Relaxed structures from a DFT study of Si5H12 adsorbed on bare Cu(111)

They can include metastable forms and reference structures, such as a clean host or a free molecule. Learned potentials proposed many of the starting structures, and made any amorphous part.

A slab (64 Cu, 12 H and 5 Si atoms), relaxed in r2SCAN+rVV10 with the first 32 atoms held:
81
Lattice="10.07 0 0 -5.035 8.7209 0 0 0 27" pbc="T T F"
Cu 0 1.454 5
Cu 2.518 1.454 5
Cu 5.035 1.454 5
Cu 7.553 1.454 5
Cu -1.259 3.634 5
Cu 1.259 3.634 5
Cu 3.776 3.634 5
Cu 6.294 3.634 5
Cu -2.518 5.814 5
Cu 0 5.814 5
Cu 2.518 5.814 5
Cu 5.035 5.814 5
Cu -3.776 7.994 5
Cu -1.259 7.994 5
Cu 1.259 7.994 5
Cu 3.776 7.994 5
Cu 1.259 0.727 7.056
Cu 3.776 0.727 7.056
Cu 6.294 0.727 7.056
Cu 8.811 0.727 7.056
Cu 0 2.907 7.056
Cu 2.518 2.907 7.056
Cu 5.035 2.907 7.056
Cu 7.553 2.907 7.056
Cu -1.259 5.087 7.056
Cu 1.259 5.087 7.056
Cu 3.776 5.087 7.056
Cu 6.294 5.087 7.056
Cu -2.518 7.267 7.056
Cu 0 7.267 7.056
Cu 2.518 7.267 7.056
Cu 5.035 7.267 7.056
Cu 2.499 0.017 9.084
Cu 5.02 0.03 9.124
Cu 10.037 0.009 9.082
Cu 1.226 2.204 9.085
Cu 3.755 2.192 9.097
Cu 6.266 2.194 9.098
Cu 8.78 2.202 9.1
Cu -2.529 4.38 9.103
Cu -0.046 4.38 9.121
Cu 2.477 4.4 9.098
Cu 5.005 4.383 9.096
Cu 3.752 6.543 9.121
Cu -1.256 6.557 9.105
Cu 6.261 6.555 9.097
Cu 2.477 8.716 9.098
Cu 1.229 6.559 9.179
Cu -0.027 1.453 11.109
Cu 2.448 1.478 11.113
Cu 7.522 1.456 11.101
Cu 1.217 3.629 11.109
Cu 3.71 3.657 11.096
Cu 6.253 3.657 11.076
Cu -2.55 5.864 11.102
Cu -3.809 8.041 11.111
Cu -1.332 8.03 11.113
Cu 3.756 8.043 11.111
Cu 4.962 1.534 11.202
Cu -1.335 3.597 11.199
Cu 2.533 5.843 11.233
Cu 5.055 5.835 11.196
Cu 1.184 8.066 11.234
Cu -0.065 5.784 11.252
H 4.935 1.916 12.796
H -1.655 3.349 12.8
H 5.404 5.668 12.786
Si 1.233 6.58 12.995
Si 5.675 0.494 13.207
Si -0.756 4.675 13.202
Si 3.806 5.778 13.209
H 6.78 1.064 14.027
H 3.724 4.54 14.032
H -1.772 5.377 14.035
H 4.608 0.064 14.159
H 0.165 3.978 14.15
H 4.003 6.917 14.155
Si 1.233 6.568 15.35
H 1.965 5.379 15.85
H -0.168 6.529 15.836
H 1.895 7.8 15.845

A slab (64 Cu, 12 H and 5 Si atoms), relaxed in r2SCAN+rVV10 with the first 32 atoms held:
81
Lattice="10.07 0 0 -5.035 8.7209 0 0 0 27" pbc="T T F"
Cu 0 1.454 5
Cu 2.518 1.454 5
Cu 5.035 1.454 5
Cu 7.553 1.454 5
Cu -1.259 3.634 5
Cu 1.259 3.634 5
Cu 3.776 3.634 5
Cu 6.294 3.634 5
Cu -2.518 5.814 5
Cu 0 5.814 5
Cu 2.518 5.814 5
Cu 5.035 5.814 5
Cu -3.776 7.994 5
Cu -1.259 7.994 5
Cu 1.259 7.994 5
Cu 3.776 7.994 5
Cu 1.259 0.727 7.056
Cu 3.776 0.727 7.056
Cu 6.294 0.727 7.056
Cu 8.811 0.727 7.056
Cu 0 2.907 7.056
Cu 2.518 2.907 7.056
Cu 5.035 2.907 7.056
Cu 7.553 2.907 7.056
Cu -1.259 5.087 7.056
Cu 1.259 5.087 7.056
Cu 3.776 5.087 7.056
Cu 6.294 5.087 7.056
Cu -2.518 7.267 7.056
Cu 0 7.267 7.056
Cu 2.518 7.267 7.056
Cu 5.035 7.267 7.056
Cu 2.49 0.011 9.09
Cu 5.008 0.02 9.119
Cu 7.519 0.02 9.101
Cu 10.045 0.02 9.085
Cu -1.273 2.217 9.097
Cu 1.246 2.199 9.123
Cu 3.741 2.188 9.098
Cu 6.271 2.195 9.093
Cu 2.484 4.364 9.13
Cu 5.016 4.369 9.092
Cu 7.512 4.356 9.112
Cu -1.275 6.522 9.116
Cu 3.744 6.55 9.09
Cu 6.273 6.541 9.087
Cu 1.223 6.576 9.115
Cu -0.016 4.382 9.158
Cu -0.064 1.442 11.117
Cu 5.008 1.506 11.13
Cu 7.541 1.486 11.107
Cu -2.605 5.841 11.141
Cu 2.502 5.845 11.118
Cu 4.974 5.855 11.121
Cu -3.846 7.986 11.103
Cu -1.322 7.988 11.096
Cu 3.753 8.01 11.114
Cu 2.49 1.404 11.166
Cu -1.321 3.66 11.174
Cu 3.742 3.672 11.157
Cu 6.242 3.676 11.249
Cu 0.014 5.881 11.241
Cu 1.247 8.085 11.183
Cu 1.229 3.602 11.256
H 4.963 2.929 12.107
H 1.202 8.559 12.741
H 2.695 1.049 12.755
Si -0.045 4.418 13.059
Si 1.739 2.342 13.178
Si 7.587 4.166 13.157
Si 0.605 7.056 13.19
H -2.714 5.512 13.78
H 0.748 1.567 13.978
H -0.512 7.565 14.036
H 2.701 2.968 14.125
H 1.731 6.719 14.108
H 7.193 3.16 14.185
Si 0.276 4.473 15.392
H 1.691 4.671 15.787
H -0.225 3.192 15.949
H -0.548 5.587 15.925

A slab (64 Cu, 12 H and 5 Si atoms), relaxed in rev-vdW-DF2 with the first 32 atoms held:
81
Lattice="10.204 0 0 -5.102 8.8369 0 0 0 27.3591" pbc="T T F"
Cu 0 1.473 5.066
Cu 2.551 1.473 5.066
Cu 5.102 1.473 5.066
Cu 7.653 1.473 5.066
Cu -1.276 3.682 5.066
Cu 1.276 3.682 5.066
Cu 3.826 3.682 5.066
Cu 6.378 3.682 5.066
Cu -2.551 5.891 5.066
Cu 0 5.891 5.066
Cu 2.551 5.891 5.066
Cu 5.102 5.891 5.066
Cu -3.826 8.1 5.066
Cu -1.276 8.1 5.066
Cu 1.276 8.1 5.066
Cu 3.826 8.1 5.066
Cu 1.276 0.737 7.15
Cu 3.826 0.737 7.15
Cu 6.378 0.737 7.15
Cu 8.928 0.737 7.15
Cu 0 2.946 7.15
Cu 2.551 2.946 7.15
Cu 5.102 2.946 7.15
Cu 7.653 2.946 7.15
Cu -1.276 5.155 7.15
Cu 1.276 5.155 7.15
Cu 3.826 5.155 7.15
Cu 6.378 5.155 7.15
Cu -2.551 7.364 7.15
Cu 0 7.364 7.15
Cu 2.552 7.364 7.15
Cu 5.102 7.364 7.15
Cu 2.518 0.024 9.201
Cu 5.081 0.01 9.214
Cu 7.624 0.012 9.214
Cu 10.175 0.024 9.217
Cu -1.284 2.229 9.219
Cu 1.231 2.23 9.241
Cu 6.346 2.235 9.211
Cu 3.785 2.253 9.216
Cu 0.007 4.434 9.224
Cu 5.076 4.421 9.241
Cu 7.618 4.434 9.215
Cu -1.294 6.644 9.2
Cu 3.784 6.619 9.216
Cu 6.345 6.638 9.198
Cu 1.262 6.656 9.246
Cu 2.521 4.436 9.309
Cu 5.036 1.495 11.233
Cu 7.613 1.496 11.213
Cu -1.31 3.733 11.24
Cu 3.798 8.105 11.236
Cu -0.078 1.435 11.343
Cu 2.511 1.467 11.252
Cu 6.4 3.704 11.339
Cu -2.584 5.939 11.259
Cu -0.075 5.926 11.258
Cu 5.081 5.944 11.253
Cu -3.852 8.101 11.257
Cu -1.344 8.124 11.261
Cu 1.2 8.185 11.347
Cu 1.204 3.646 11.406
Cu 3.85 3.707 11.383
Cu 2.476 5.973 11.387
H -0.378 1.206 12.99
H 6.715 3.546 12.97
H 1.195 8.542 12.983
Si 2.528 4.459 13.145
Si 0.509 2.525 13.377
Si 5.128 3.652 13.386
Si 1.94 7.137 13.382
H 5.031 2.412 14.221
H -0.497 3.25 14.217
H 3.064 7.692 14.202
H 1.462 1.849 14.323
H 5.303 4.809 14.328
H 0.88 6.674 14.343
Si 2.525 4.455 15.516
H 3.248 3.25 16.018
H 1.113 4.43 15.999
H 3.204 5.687 16.011

A slab (64 Cu, 12 H and 5 Si atoms), relaxed in vdW-DF2 with the first 32 atoms held:
81
Lattice="10.6168 0 0 -5.3084 9.1944 0 0 0 28.4661" pbc="T T F"
Cu 0 1.533 5.271
Cu 2.655 1.533 5.271
Cu 5.308 1.533 5.271
Cu 7.963 1.533 5.271
Cu -1.327 3.831 5.271
Cu 1.327 3.831 5.271
Cu 3.981 3.831 5.271
Cu 6.636 3.831 5.271
Cu -2.655 6.13 5.271
Cu 0 6.13 5.271
Cu 2.655 6.13 5.271
Cu 5.308 6.13 5.271
Cu -3.981 8.428 5.271
Cu -1.327 8.428 5.271
Cu 1.327 8.428 5.271
Cu 3.981 8.428 5.271
Cu 1.327 0.766 7.439
Cu 3.981 0.766 7.439
Cu 6.636 0.766 7.439
Cu 9.289 0.766 7.439
Cu 0 3.065 7.439
Cu 2.655 3.065 7.439
Cu 5.308 3.065 7.439
Cu 7.963 3.065 7.439
Cu -1.327 5.363 7.439
Cu 1.327 5.363 7.439
Cu 3.981 5.363 7.439
Cu 6.636 5.363 7.439
Cu -2.655 7.662 7.439
Cu 0 7.662 7.439
Cu 2.655 7.662 7.439
Cu 5.308 7.662 7.439
Cu 2.63 0.015 9.573
Cu 5.291 0.017 9.581
Cu 7.942 0.033 9.601
Cu 10.589 0.015 9.579
Cu 1.304 2.332 9.609
Cu 3.957 2.331 9.609
Cu 6.636 2.299 9.598
Cu 9.251 2.303 9.601
Cu -0.001 4.599 9.606
Cu 2.633 4.61 9.572
Cu 5.27 4.604 9.607
Cu 7.944 4.605 9.582
Cu -1.347 6.91 9.574
Cu 1.324 6.897 9.605
Cu 3.94 6.9 9.61
Cu 6.613 6.909 9.573
Cu -0.015 1.541 11.713
Cu 2.634 1.51 11.717
Cu 5.278 1.546 11.723
Cu -1.336 3.856 11.721
Cu 6.62 3.854 11.711
Cu -2.674 6.149 11.735
Cu -0.055 6.161 11.724
Cu 5.318 6.163 11.715
Cu -4.002 8.44 11.736
Cu -1.353 8.441 11.736
Cu 1.297 8.434 11.71
Cu 3.962 8.433 11.723
Cu 1.324 3.854 11.822
Cu 3.937 3.858 11.811
Cu 2.634 6.124 11.821
Cu 7.941 1.548 11.903
Si 2.646 4.615 13.977
Si 7.953 1.557 14.278
H 1.134 1.844 14.734
H 5.804 4.698 14.714
H 0.999 7.31 14.726
H 6.836 0.747 14.831
H 9.214 0.991 14.821
H 7.817 2.93 14.828
H 4.891 2.466 14.862
H -0.338 3.755 14.883
H 3.389 7.637 14.864
Si 1.043 3.272 15.129
Si 4.618 3.901 15.117
Si 2.285 6.681 15.12
H 1.322 3.376 16.587
H 4.403 4.083 16.579
H 2.243 6.396 16.58

The free adsorbate (12 H and 5 Si atoms), relaxed in rev-vdW-DF2:
17
pbc="F F F"
Si 0.001 -0.001 0.001
Si -1.37 -0.015 1.901
H -0.891 0.993 2.894
H -2.778 0.317 1.528
H -1.352 -1.363 2.544
Si -0.772 -1.596 -1.531
H -2.174 -1.285 -1.941
H 0.09 -1.603 -2.752
H -0.744 -2.959 -0.921
Si 2.201 -0.511 0.621
H 2.262 -1.861 1.258
H 3.092 -0.51 -0.578
H 2.713 0.498 1.596
Si -0.059 2.121 -0.99
H -1.455 2.464 -1.399
H 0.813 2.154 -2.202
H 0.423 3.158 -0.028

The free adsorbate (12 H and 5 Si atoms), relaxed in vdW-DF2:
17
pbc="F F F"
Si 0.001 -0.001 0.001
Si -1.384 -0.014 1.919
H -0.918 0.997 2.9
H -2.785 0.302 1.548
H -1.357 -1.348 2.568
Si -0.78 -1.612 -1.546
H -2.172 -1.303 -1.956
H 0.076 -1.623 -2.758
H -0.757 -2.966 -0.941
Si 2.223 -0.518 0.627
H 2.286 -1.862 1.25
H 3.111 -0.508 -0.562
H 2.731 0.478 1.602
Si -0.059 2.143 -0.999
H -1.445 2.488 -1.401
H 0.803 2.175 -2.205
H 0.424 3.172 -0.047

A slab (64 Cu, 12 H and 5 Si atoms), relaxed in rev-vdW-DF2 with the first 32 atoms held:
81
Lattice="10.204 0 0 -5.102 8.8369 0 0 0 27.3591" pbc="T T F"
Cu 0 1.473 5.066
Cu 2.551 1.473 5.066
Cu 5.102 1.473 5.066
Cu 7.653 1.473 5.066
Cu -1.276 3.682 5.066
Cu 1.276 3.682 5.066
Cu 3.826 3.682 5.066
Cu 6.378 3.682 5.066
Cu -2.551 5.891 5.066
Cu 0 5.891 5.066
Cu 2.551 5.891 5.066
Cu 5.102 5.891 5.066
Cu -3.826 8.1 5.066
Cu -1.276 8.1 5.066
Cu 1.276 8.1 5.066
Cu 3.826 8.1 5.066
Cu 1.276 0.737 7.15
Cu 3.826 0.737 7.15
Cu 6.378 0.737 7.15
Cu 8.928 0.737 7.15
Cu 0 2.946 7.15
Cu 2.551 2.946 7.15
Cu 5.102 2.946 7.15
Cu 7.653 2.946 7.15
Cu -1.276 5.155 7.15
Cu 1.276 5.155 7.15
Cu 3.826 5.155 7.15
Cu 6.378 5.155 7.15
Cu -2.551 7.364 7.15
Cu 0 7.364 7.15
Cu 2.552 7.364 7.15
Cu 5.102 7.364 7.15
Cu 2.522 0.013 9.208
Cu 5.077 0.021 9.238
Cu 7.619 0.017 9.22
Cu 10.179 0.02 9.202
Cu -1.287 2.246 9.212
Cu 1.263 2.23 9.245
Cu 3.79 2.217 9.214
Cu 6.356 2.227 9.209
Cu 5.085 4.427 9.212
Cu 7.613 4.413 9.229
Cu -1.288 6.606 9.233
Cu 3.795 6.637 9.206
Cu 6.357 6.628 9.203
Cu 1.239 6.661 9.237
Cu -0.014 4.441 9.284
Cu 2.516 4.419 9.251
Cu 7.642 1.506 11.248
Cu -3.896 8.092 11.249
Cu -1.342 8.094 11.234
Cu 2.525 1.422 11.309
Cu -0.066 1.461 11.26
Cu 5.076 1.527 11.267
Cu -1.341 3.704 11.311
Cu 3.792 3.725 11.302
Cu -2.637 5.918 11.277
Cu 2.539 5.922 11.259
Cu 5.042 5.935 11.269
Cu 3.804 8.117 11.264
Cu 1.264 8.195 11.328
Cu 1.246 3.65 11.417
Cu 6.327 3.73 11.404
Cu 0.015 5.967 11.399
H 5.026 2.962 12.247
H 2.725 1.098 12.942
H 1.21 8.636 12.932
Si -0.062 4.476 13.218
Si 7.695 4.2 13.325
Si 1.782 2.384 13.353
Si 0.597 7.158 13.367
H -2.763 5.529 13.991
H 0.784 1.629 14.18
H -0.534 7.657 14.215
H 2.747 3.053 14.281
H 7.326 3.152 14.334
H 1.716 6.779 14.291
Si 0.277 4.535 15.563
H 1.705 4.713 15.956
H -0.249 3.255 16.124
H -0.534 5.67 16.094

A slab (64 Cu, 12 H and 5 Si atoms), relaxed in vdW-DF2 with the first 32 atoms held:
81
Lattice="10.6168 0 0 -5.3084 9.1944 0 0 0 28.4661" pbc="T T F"
Cu 0 1.533 5.271
Cu 2.655 1.533 5.271
Cu 5.308 1.533 5.271
Cu 7.963 1.533 5.271
Cu -1.327 3.831 5.271
Cu 1.327 3.831 5.271
Cu 3.981 3.831 5.271
Cu 6.636 3.831 5.271
Cu -2.655 6.13 5.271
Cu 0 6.13 5.271
Cu 2.655 6.13 5.271
Cu 5.308 6.13 5.271
Cu -3.981 8.428 5.271
Cu -1.327 8.428 5.271
Cu 1.327 8.428 5.271
Cu 3.981 8.428 5.271
Cu 1.327 0.766 7.439
Cu 3.981 0.766 7.439
Cu 6.636 0.766 7.439
Cu 9.289 0.766 7.439
Cu 0 3.065 7.439
Cu 2.655 3.065 7.439
Cu 5.308 3.065 7.439
Cu 7.963 3.065 7.439
Cu -1.327 5.363 7.439
Cu 1.327 5.363 7.439
Cu 3.981 5.363 7.439
Cu 6.636 5.363 7.439
Cu -2.655 7.662 7.439
Cu 0 7.662 7.439
Cu 2.655 7.662 7.439
Cu 5.308 7.662 7.439
Cu 2.622 0.01 9.567
Cu 5.317 0.036 9.63
Cu 7.926 0.004 9.593
Cu 10.585 0.014 9.579
Cu -1.324 2.341 9.648
Cu 1.296 2.3 9.562
Cu 3.924 2.292 9.61
Cu 6.619 2.313 9.572
Cu -0.03 4.62 9.57
Cu 2.663 4.627 9.62
Cu 5.293 4.614 9.57
Cu 7.917 4.587 9.62
Cu -3.991 6.937 9.621
Cu -1.339 6.893 9.577
Cu 1.284 6.9 9.588
Cu 3.942 6.912 9.588
Cu 1.315 3.815 11.634
Cu 7.949 1.541 11.704
Cu -2.709 6.149 11.748
Cu 5.273 6.176 11.704
Cu -1.368 8.462 11.658
Cu 3.951 8.456 11.708
Cu -0.03 1.539 11.816
Cu 2.565 1.514 11.789
Cu 5.273 1.531 11.784
Cu 6.6 3.845 11.794
Cu 3.939 3.854 11.785
Cu -0.044 6.132 11.755
Cu 2.619 6.177 11.799
Cu 1.309 8.422 11.836
Cu -4.018 8.459 11.818
Cu -1.376 3.892 11.864
H 5.272 3.07 12.65
Si -0.791 5.308 13.927
Si 1.154 6.793 13.884
Si 1.316 0.806 13.983
H 0.087 1.448 14.529
H 2.465 1.547 14.572
H -1.912 5.979 14.642
H -3.95 8.626 14.558
H -0.414 4.099 14.715
H 2.956 4.234 14.708
H 4.62 0.078 14.78
H 4.144 6.31 15.034
H 6.96 0.549 15.14
Si 2.821 5.645 15.151
Si 0.605 8.692 15.219
H 2.412 5.658 16.582
H 0.482 8.257 16.635
